Relaxed structures from a DFT study of CF3COOH adsorbed on amorphous SiO2 with 4.1 OH per nm²

They can include metastable forms and reference structures, such as a clean host or a free molecule. Learned potentials proposed many of the starting structures, and made any amorphous part.

A slab (C2F3H13O62Si29), relaxed in r2SCAN+rVV10 with the first 34 atoms held:
109
Lattice="12.0481 0 0 -0.1842 12.0409 0 0 0 32" pbc="T T F"
H 6.495 8.504 5
H 1.397 2.37 5.221
H 5.891 4.253 5.189
H 11.44 11.547 5.236
O 0.269 11.591 5.618
O 0.771 2.226 5.933
O 8.161 3.645 6.092
H 10.633 4.226 6.212
Si 6.606 3.958 6.436
Si 6.571 8.685 6.449
Si 0.771 0.764 6.654
O 7.192 10.182 6.744
H 2.94 4.14 6.884
Si 9.444 3.98 7.027
O 5.941 2.668 7.147
O 7.549 7.546 7.092
O 5.076 8.57 7.086
O 2.237 0.405 7.21
O 6.488 5.182 7.481
O 9.145 0.083 7.704
O 11.695 0.874 7.784
O 9.067 5.368 7.81
O 3.884 10.753 7.875
O 9.703 2.679 7.951
Si 7.654 6.183 7.968
Si 7.948 10.878 8
Si 3.326 0.06 8.346
Si 10.2 1.178 8.301
Si 4.285 9.267 8.312
O 8.806 9.659 8.647
O 2.967 8.441 8.835
O 6.863 11.426 9.101
O 5.329 9.28 9.562
O 2.308 11.819 9.685
Si 3.02 4.3 8.327
O 3.015 5.895 8.462
O 4.471 1.165 8.66
Si 5.367 2.514 8.671
O 4.386 3.747 8.989
O 1.805 3.595 9.138
O 7.319 6.419 9.534
Si 2.852 7.021 9.578
O 6.528 2.617 9.816
O 10.356 1.1 9.902
Si 9.194 9.469 10.214
O 1.414 6.778 10.293
O 11.723 3.299 10.532
O 10.681 9.994 10.497
Si 1.292 3.316 10.648
O 4.138 7.031 10.579
O 9 7.957 10.712
Si 7.108 11.493 10.705
O 9.041 3.183 10.78
Si 10.455 2.377 10.9
Si 4.963 8.403 10.914
O 7.978 0.86 11.037
Si 7.609 2.432 11.015
Si 7.654 7.079 10.966
Si 2.011 0.281 11.14
O 8.179 10.361 11.106
O 1.922 1.914 11.197
O 0.336 11.778 11.377
O 6.412 8.003 11.489
O 1.7 4.56 11.639
O 5.867 11.339 11.729
Si 1.187 6.112 11.763
Si 11.438 10.558 11.804
O 3.975 9.261 11.855
O 7.933 6.044 12.166
O 2.769 11.623 12.26
O 10.753 1.831 12.39
O 11.724 6.131 12.364
O 0.239 9.302 12.352
O 7.143 2.748 12.532
O 1.975 7.168 12.727
O 10.381 11.216 12.88
Si 3.37 10.281 12.959
F 4.002 2.633 13.09
Si 10.307 0.695 13.434
Si 1.176 8.445 13.373
H 7.983 10.334 13.393
Si 5.955 11.278 13.382
Si 8.238 6.46 13.725
O 9.695 7.207 13.727
O 8.777 0.944 13.829
Si 11.183 6.607 13.848
O 7.132 10.248 13.84
Si 7.402 1.854 13.89
O 2.278 9.505 13.882
O 4.57 10.693 13.941
O 6.261 0.718 13.976
F 3.766 4.59 13.987
H 7.009 8.323 14.137
C 3.554 3.291 14.165
O 1.785 1.737 14.357
C 2.053 3.017 14.419
O 7.101 7.386 14.366
O 0.141 7.767 14.422
H 0.825 1.558 14.548
O 8.371 5.111 14.623
O 11.298 0.953 14.723
O 1.29 3.915 14.682
H 11.816 4.721 14.903
H 9.292 4.955 14.91
O 11.065 5.339 14.852
H 7.585 3.709 15.072
O 7.356 2.763 15.194
F 4.251 2.882 15.231
H 11.067 0.549 15.563

A slab (C2F3H13O62Si29), relaxed in r2SCAN+rVV10 with the first 34 atoms held:
109
Lattice="12.0481 0 0 -0.1842 12.0409 0 0 0 32" pbc="T T F"
H 6.495 8.504 5
H 1.397 2.37 5.221
H 5.891 4.253 5.189
H 11.44 11.547 5.236
O 0.269 11.591 5.618
O 0.771 2.226 5.933
O 8.161 3.645 6.092
H 10.633 4.226 6.212
Si 6.606 3.958 6.436
Si 6.571 8.685 6.449
Si 0.771 0.764 6.654
O 7.192 10.182 6.744
H 2.94 4.14 6.884
Si 9.444 3.98 7.027
O 5.941 2.668 7.147
O 7.549 7.546 7.092
O 5.076 8.57 7.086
O 2.237 0.405 7.21
O 6.488 5.182 7.481
O 9.145 0.083 7.704
O 11.695 0.874 7.784
O 9.067 5.368 7.81
O 3.884 10.753 7.875
O 9.703 2.679 7.951
Si 7.654 6.183 7.968
Si 7.948 10.878 8
Si 3.326 0.06 8.346
Si 10.2 1.178 8.301
Si 4.285 9.267 8.312
O 8.806 9.659 8.647
O 2.967 8.441 8.835
O 6.863 11.426 9.101
O 5.329 9.28 9.562
O 2.308 11.819 9.685
Si 3.017 4.297 8.329
O 3.011 5.893 8.463
O 4.471 1.165 8.66
Si 5.367 2.514 8.67
O 4.386 3.747 8.988
O 1.807 3.592 9.15
O 7.322 6.419 9.535
Si 2.853 7.02 9.578
O 6.531 2.616 9.811
O 10.353 1.095 9.902
Si 9.199 9.47 10.213
O 1.417 6.78 10.295
O 11.726 3.283 10.548
O 10.687 9.995 10.49
O 4.142 7.029 10.576
Si 1.296 3.313 10.662
O 9.004 7.958 10.711
Si 7.109 11.49 10.705
O 9.043 3.178 10.784
Si 10.454 2.365 10.909
Si 4.966 8.401 10.913
O 7.972 0.859 11.045
Si 7.608 2.432 11.014
Si 7.658 7.08 10.965
Si 2.019 0.28 11.142
O 8.186 10.363 11.105
O 1.934 1.914 11.214
O 0.343 11.78 11.381
O 6.416 8.003 11.487
O 1.696 4.562 11.649
O 5.869 11.327 11.729
Si 1.187 6.115 11.765
Si 11.444 10.558 11.798
O 3.977 9.253 11.858
O 7.938 6.046 12.165
O 0.247 9.301 12.342
O 2.781 11.618 12.253
O 10.739 1.811 12.397
O 11.722 6.139 12.363
O 7.132 2.757 12.525
O 1.976 7.167 12.732
O 10.386 11.21 12.873
Si 3.376 10.278 12.96
F 3.93 2.625 13.232
Si 10.291 0.673 13.445
Si 1.179 8.45 13.372
H 7.995 10.341 13.417
Si 5.958 11.275 13.382
Si 8.24 6.463 13.724
O 9.695 7.211 13.732
O 8.771 0.971 13.846
Si 11.185 6.617 13.847
O 7.137 10.252 13.848
Si 7.385 1.865 13.885
O 2.281 9.508 13.882
O 4.575 10.686 13.943
O 6.254 0.721 13.965
H 7.012 8.324 14.146
F 3.46 4.495 14.221
C 3.384 3.172 14.323
O 1.788 1.428 14.447
O 7.099 7.384 14.365
O 0.141 7.777 14.421
C 1.912 2.73 14.503
H 0.83 1.185 14.599
O 8.377 5.111 14.62
O 1.028 3.526 14.712
O 11.251 0.804 14.777
H 11.816 4.713 14.882
H 9.296 4.964 14.914
O 11.083 5.35 14.854
H 7.563 3.72 15.066
O 7.324 2.778 15.188
F 4.09 2.782 15.39
H 10.888 1.311 15.509

A slab (C2F3H13O62Si29), relaxed in r2SCAN+rVV10 with the first 34 atoms held:
109
Lattice="12.0481 0 0 -0.1842 12.0409 0 0 0 32" pbc="T T F"
H 6.495 8.504 5
H 1.397 2.37 5.221
H 5.891 4.253 5.189
H 11.44 11.547 5.236
O 0.269 11.591 5.618
O 0.771 2.226 5.933
O 8.161 3.645 6.092
H 10.633 4.226 6.212
Si 6.606 3.958 6.436
Si 6.571 8.685 6.449
Si 0.771 0.764 6.654
O 7.192 10.182 6.744
H 2.94 4.14 6.884
Si 9.444 3.98 7.027
O 5.941 2.668 7.147
O 7.549 7.546 7.092
O 5.076 8.57 7.086
O 2.237 0.405 7.21
O 6.488 5.182 7.481
O 9.145 0.083 7.704
O 11.695 0.874 7.784
O 9.067 5.368 7.81
O 3.884 10.753 7.875
O 9.703 2.679 7.951
Si 7.654 6.183 7.968
Si 7.948 10.878 8
Si 3.326 0.06 8.346
Si 10.2 1.178 8.301
Si 4.285 9.267 8.312
O 8.806 9.659 8.647
O 2.967 8.441 8.835
O 6.863 11.426 9.101
O 5.329 9.28 9.562
O 2.308 11.819 9.685
Si 3.017 4.297 8.33
O 3.01 5.892 8.463
O 4.471 1.164 8.66
Si 5.367 2.514 8.67
O 4.386 3.747 8.988
O 1.806 3.592 9.151
O 7.322 6.419 9.535
Si 2.853 7.02 9.578
O 6.531 2.617 9.811
O 10.352 1.094 9.902
Si 9.199 9.469 10.213
O 1.417 6.78 10.296
O 10.687 9.994 10.489
O 11.727 3.282 10.55
O 4.142 7.029 10.575
Si 1.296 3.313 10.664
O 9.004 7.958 10.711
Si 7.109 11.49 10.705
O 9.044 3.177 10.785
Si 10.454 2.363 10.911
Si 4.966 8.401 10.913
O 7.971 0.859 11.044
Si 7.608 2.432 11.014
Si 7.658 7.08 10.965
Si 2.019 0.28 11.143
O 8.186 10.363 11.105
O 1.935 1.913 11.215
O 0.343 11.78 11.381
O 6.415 8.003 11.487
O 1.696 4.562 11.65
O 5.868 11.327 11.729
Si 1.187 6.115 11.766
Si 11.445 10.556 11.797
O 3.977 9.253 11.858
O 7.939 6.045 12.166
O 0.249 9.3 12.34
O 2.781 11.617 12.253
O 10.738 1.807 12.398
O 11.722 6.139 12.364
O 7.13 2.756 12.525
O 1.976 7.167 12.733
O 10.385 11.207 12.872
Si 3.376 10.278 12.959
F 3.915 2.621 13.246
Si 10.289 0.669 13.445
Si 1.179 8.45 13.372
H 7.994 10.338 13.413
Si 5.958 11.275 13.382
Si 8.241 6.462 13.724
O 9.696 7.211 13.733
O 8.767 0.968 13.842
Si 11.186 6.618 13.848
O 7.137 10.252 13.848
Si 7.383 1.864 13.884
O 2.28 9.508 13.882
O 4.575 10.684 13.943
O 6.251 0.721 13.965
H 7.012 8.322 14.147
F 3.431 4.485 14.239
C 3.365 3.161 14.338
O 7.1 7.383 14.366
O 0.141 7.779 14.421
O 1.782 1.406 14.458
C 1.896 2.708 14.516
H 0.825 1.158 14.608
O 8.378 5.11 14.62
O 1.004 3.496 14.724
O 11.243 0.795 14.781
H 11.818 4.713 14.884
H 9.297 4.964 14.915
O 11.086 5.351 14.856
H 7.564 3.719 15.066
O 7.325 2.776 15.187
F 4.073 2.774 15.404
H 10.886 1.316 15.505

A slab (C2F3H13O62Si29), relaxed in r2SCAN+rVV10 with the first 34 atoms held:
109
Lattice="12.0481 0 0 -0.1842 12.0409 0 0 0 32" pbc="T T F"
H 6.495 8.504 5
H 1.397 2.37 5.221
H 5.891 4.253 5.189
H 11.44 11.547 5.236
O 0.269 11.591 5.618
O 0.771 2.226 5.933
O 8.161 3.645 6.092
H 10.633 4.226 6.212
Si 6.606 3.958 6.436
Si 6.571 8.685 6.449
Si 0.771 0.764 6.654
O 7.192 10.182 6.744
H 2.94 4.14 6.884
Si 9.444 3.98 7.027
O 5.941 2.668 7.147
O 7.549 7.546 7.092
O 5.076 8.57 7.086
O 2.237 0.405 7.21
O 6.488 5.182 7.481
O 9.145 0.083 7.704
O 11.695 0.874 7.784
O 9.067 5.368 7.81
O 3.884 10.753 7.875
O 9.703 2.679 7.951
Si 7.654 6.183 7.968
Si 7.948 10.878 8
Si 3.326 0.06 8.346
Si 10.2 1.178 8.301
Si 4.285 9.267 8.312
O 8.806 9.659 8.647
O 2.967 8.441 8.835
O 6.863 11.426 9.101
O 5.329 9.28 9.562
O 2.308 11.819 9.685
Si 3.024 4.294 8.326
O 3.044 5.891 8.436
O 4.471 1.162 8.66
Si 5.367 2.511 8.667
O 4.388 3.743 8.992
O 1.815 3.595 9.155
O 7.329 6.417 9.537
Si 2.863 7.011 9.553
O 6.531 2.618 9.801
O 10.356 1.103 9.902
O 1.411 6.749 10.23
Si 9.192 9.479 10.22
O 10.669 10.02 10.522
O 11.741 3.277 10.554
O 4.138 7.024 10.569
O 9.04 3.194 10.748
Si 1.308 3.309 10.669
O 9.009 7.962 10.715
Si 7.106 11.497 10.705
Si 10.449 2.377 10.908
Si 4.971 8.391 10.909
O 7.97 0.867 11.036
Si 7.615 2.441 10.996
Si 7.67 7.076 10.968
Si 2.005 0.274 11.141
O 8.16 10.354 11.104
O 1.96 1.914 11.23
O 0.328 11.792 11.398
O 6.414 7.98 11.493
O 1.72 4.568 11.644
Si 1.191 6.12 11.713
O 5.857 11.346 11.725
Si 11.394 10.601 11.847
O 3.994 9.247 11.863
O 7.971 6.039 12.164
O 2.77 11.604 12.248
O 11.731 6.121 12.313
O 10.683 1.865 12.41
O 0.173 9.337 12.423
O 7.129 2.78 12.502
O 1.961 7.213 12.646
O 10.325 11.271 12.889
Si 3.367 10.264 12.953
F 4.288 3.853 13.449
Si 1.158 8.451 13.365
Si 5.932 11.308 13.374
Si 10.275 0.744 13.502
H 8.02 10.514 13.601
Si 8.285 6.405 13.73
O 8.703 0.966 13.831
Si 11.247 6.528 13.832
O 9.754 7.112 13.784
O 6.144 0.788 13.922
Si 7.349 1.886 13.867
O 2.279 9.489 13.875
O 7.119 10.328 13.89
O 4.556 10.704 13.939
H 7.054 8.264 14.153
H 4.066 1.578 14.415
F 2.784 5.074 14.438
O 7.157 7.332 14.39
O 0.193 7.686 14.422
O 3.094 1.542 14.501
C 2.507 2.72 14.527
C 3.463 3.936 14.503
O 1.309 2.856 14.593
O 8.398 5.032 14.599
O 11.163 0.936 14.826
H 11.951 1.495 14.78
H 11.937 4.564 14.758
O 11.209 5.2 14.773
H 9.306 4.839 14.887
H 7.504 3.707 15.092
O 7.182 2.786 15.17
F 4.205 3.938 15.615
